Relaxed structures from a DFT study of these cases:
- an O vacancy near the interface of amorphous HfO2 on amorphous In2O3
- an O vacancy with added Cl near the interface of amorphous HfO2 on amorphous In2O3

They can include metastable forms and reference structures, such as a clean host or a free molecule. Learned potentials proposed many of the starting structures, and made any amorphous part.

A periodic cell (ClHf40In52O157, charge +1), relaxed in HSE06:
250
Lattice="11 0 0 0 11 0 0 0 26.2338" pbc="T T T"
O 10.875 9.506 0.029
Hf 5.525 5.534 0.343
O 9.512 7.2 0.338
Hf 7.709 8.134 0.263
O 5.784 9.483 0.303
O 10.983 4.539 0.382
O 3.83 6.481 0.542
O 1.032 0.861 0.576
In 1.758 5.689 0.623
In 9.824 0.236 0.667
O 7.726 0.855 0.754
O 2.701 3.686 0.993
O 2.743 9.717 1.116
In 5.712 0.369 1.408
In 0.742 2.903 1.404
In 4.24 8.324 1.407
O 3.768 1.304 1.608
O 6.451 7.174 1.639
O 8.615 9.35 1.722
O 9.88 1.983 1.927
In 10.69 8.341 1.925
In 7.923 2.88 2.035
O 5.558 4.637 2.111
O 1.465 7.25 2.086
In 2.09 0.18 2.453
O 6.1 2.049 2.636
In 4.185 3.103 2.687
O 0.962 4.76 2.871
O 8.273 4.758 2.94
O 0.189 10.179 3.049
O 1.324 1.974 3.288
O 5.601 10.244 3.263
In 6.559 5.93 3.428
O 4.161 7.622 3.395
In 7.429 9.24 3.376
In 10.128 5.365 3.6
In 2.328 6.501 3.794
O 10.051 7.472 3.791
In 10.26 1.525 3.956
O 8.225 2.083 4.126
O 3.469 4.549 4.146
O 7.174 7.583 4.469
O 2.619 10.602 4.508
In 6.295 1.008 4.57
O 4.318 2.047 4.645
In 1.576 3.641 4.618
O 10.437 3.487 4.838
In 4.155 9.106 4.876
In 0.725 9.612 5.01
O 7.819 10.498 4.965
O 2.176 8.095 5.311
O 6.366 5.023 5.397
O 1.263 5.628 5.525
In 8.224 3.606 5.562
O 9.149 5.499 5.619
O 10.646 0.484 5.679
In 8.926 7.524 5.673
In 4.737 3.755 5.807
In 3.146 0.917 6.119
O 6.627 2.403 6.24
O 5.013 10.724 6.197
O 1.773 2.566 6.386
O 10.296 8.94 6.468
O 4.563 7.956 6.656
In 8.916 10.594 6.667
In 10.721 4.899 6.877
In 2.557 6.765 6.983
In 5.955 6.37 7.111
O 4.115 5.253 7.193
O 7.504 7.885 7.171
O 9.569 3.125 7.432
In 0.287 1.605 7.499
O 4.146 2.388 7.469
O 1.836 10.943 7.599
In 5.927 1.392 7.888
In 5.642 9.372 7.893
O 1.486 5.01 8.069
O 7.333 10.784 8.102
O 9.944 6.4 8.191
O 10.05 0.145 8.371
In 0.314 9.343 8.497
In 2.926 3.664 8.556
O 7.207 5.197 8.586
O 1.587 7.707 8.567
In 8.184 7.186 9.062
O 4.658 10.99 9.055
O 5.897 7.744 9.167
O 1.449 2.208 9.315
In 8.662 3.51 9.335
In 2.626 0.422 9.591
O 6.574 2.424 9.594
In 0.523 6.055 9.558
O 9.496 8.876 9.664
O 10.393 4.357 10.041
In 8.569 10.819 9.998
O 4.028 4.36 10.109
In 6.016 4.529 10.179
O 1.265 10.04 10.31
O 9.271 1.798 10.614
In 5.532 0.924 10.887
O 6.619 10.096 10.944
In 0.364 2.865 11.071
O 3.572 1.422 11.226
O 7.859 7.294 11.182
In 5.662 8.031 11.225
O 7.804 4.279 11.287
O 0.328 7.079 11.312
O 3.533 7.444 11.427
O 1.687 4.669 11.539
In 1.824 8.519 11.562
O 5.708 5.925 11.76
In 9.598 8.258 11.76
In 3.639 5.393 11.97
O 8.999 10.28 12.116
In 8.304 2.617 12.41
O 6.668 1.319 12.542
O 0.948 1.579 12.701
In 0.205 5.458 12.815
In 7.622 5.834 12.777
O 10.249 3.647 12.863
Cl 3.189 9.984 12.969
In 3.036 2.267 13.092
O 4.48 3.721 13.125
O 0.173 8.958 13.138
In 7.151 10.385 13.191
O 5.847 8.743 13.276
In 10.576 10.964 13.265
O 9.492 6.741 13.351
O 9.274 1.555 13.972
O 7.297 3.712 14.154
O 1.681 3.845 14.231
O 4.02 6.072 14.213
Hf 0.158 2.621 14.592
O 6.62 6.266 14.584
O 0.871 6.375 14.551
O 3.622 1.215 14.79
Hf 5.413 4.401 14.8
Hf 10.509 7.904 14.932
Hf 4.83 7.99 14.881
O 8.901 9.2 14.89
O 7 0.351 15.147
O 0.447 0.536 15.093
In 2.273 10.624 15.242
Hf 2.457 5.489 15.491
Hf 8.004 2.28 15.552
O 9.75 3.635 15.631
O 1.202 8.791 15.619
O 4.109 9.768 15.796
O 3.674 3.926 15.962
O 6.265 8.405 16.09
Hf 5.065 0.681 16.177
O 5.983 2.641 16.189
O 9.364 6.475 16.211
O 3.339 7.226 16.329
Hf 7.347 6.843 16.519
O 9.178 0.97 16.597
O 0.975 2.398 16.581
Hf 8.253 10.159 16.577
O 5.837 5.391 16.706
O 10.27 9.771 17.234
Hf 9.49 4.703 17.29
O 1.739 5.053 17.339
O 8.087 3.263 17.439
Hf 2.18 8.446 17.379
Hf 0.092 0.725 17.452
O 1.819 10.499 17.539
O 6.342 10.732 17.491
Hf 2.626 3.11 17.619
O 3.823 1.182 17.662
O 8.093 8.386 17.765
Hf 6.311 4.021 18.006
O 0.611 7.448 18.11
O 7.766 5.63 18.268
O 4.46 3.489 18.535
O 10.663 4.406 18.802
Hf 9.982 8.636 18.927
O 8.467 10.417 18.904
O 1.541 1.594 18.952
O 10.118 1.544 19.078
O 3.109 9.037 19.141
Hf 6.607 9.665 19.135
Hf 3.009 0.139 19.334
O 5.898 7.809 19.324
Hf 1.234 5.793 19.379
O 2.179 3.858 19.595
O 3.139 6.32 19.554
O 9.025 7.244 20
O 4.986 10.6 19.964
Hf 0.295 2.888 20.142
O 6.186 4.468 20.089
Hf 7.166 6.403 20.282
O 10.567 9.949 20.303
Hf 8.963 0.605 20.484
Hf 4.155 3.628 20.513
Hf 4.044 7.714 20.483
O 7.232 1.788 20.639
O 0.478 7.45 20.6
O 3.763 1.661 20.733
O 7.201 10.214 21.098
O 0.342 4.896 21.158
O 2.001 10.721 21.212
O 8.476 5.115 21.316
O 9.644 2.457 21.374
O 5.477 6.711 21.506
Hf 5.668 0.737 21.569
Hf 0.893 9.087 21.761
Hf 7.467 3.489 21.865
O 3.242 4.679 21.948
Hf 9.926 6.527 21.87
O 1.158 2.447 21.98
O 2.803 8.06 22.029
O 7.808 7.55 22.083
O 5.402 2.835 22.16
O 9.328 0.102 22.422
O 10.027 8.506 22.666
Hf 2.506 1.047 22.818
O 4.282 10.934 22.761
Hf 8.055 9.538 22.922
Hf 1.362 4.428 22.992
O 0.725 6.457 23.132
O 6.459 4.807 23.171
Hf 10.259 1.753 23.312
Hf 6.435 6.826 23.42
O 6.794 0.317 23.536
O 8.24 2.776 23.54
Hf 4.446 4.384 23.618
O 6.152 8.849 23.665
O 0.849 0.563 23.814
O 3.031 2.804 23.813
O 1.158 9.01 23.85
O 10.805 3.623 23.978
O 9.32 6.245 23.957
O 4.541 6.431 23.985
Hf 2.601 7.291 24.021
O 2.52 5.204 24.47
Hf 5.018 10.302 24.577
Hf 10.463 7.869 24.73
O 8.568 8.988 24.832
O 3.151 0.449 24.89
O 3.498 8.923 24.93
O 9.388 1.107 25.046
Hf 7.454 1.741 25.119
In 9.426 4.65 25.286
O 6.881 6.56 25.431
O 4.989 3.906 25.52
O 5.495 1.134 25.603
O 1.242 7.29 25.601
Hf 1.768 10.129 25.554
In 3.564 2.265 25.885
O 7.878 3.548 26.181
